Relaxed crystal structures

HfGe2Te4 (R-3m), relaxed in r2SCAN+rVV10:
{"group": "R-3m", "cell": {"a": 3.973, "c": 45.026}, "sites": [["Hf", "3a", 0, 0, 0], ["Ge", "6c", 0, 0, 0.2375], ["Te", "6c", 0, 0, 0.1291], ["Te", "6c", 0, 0, 0.3723]]}
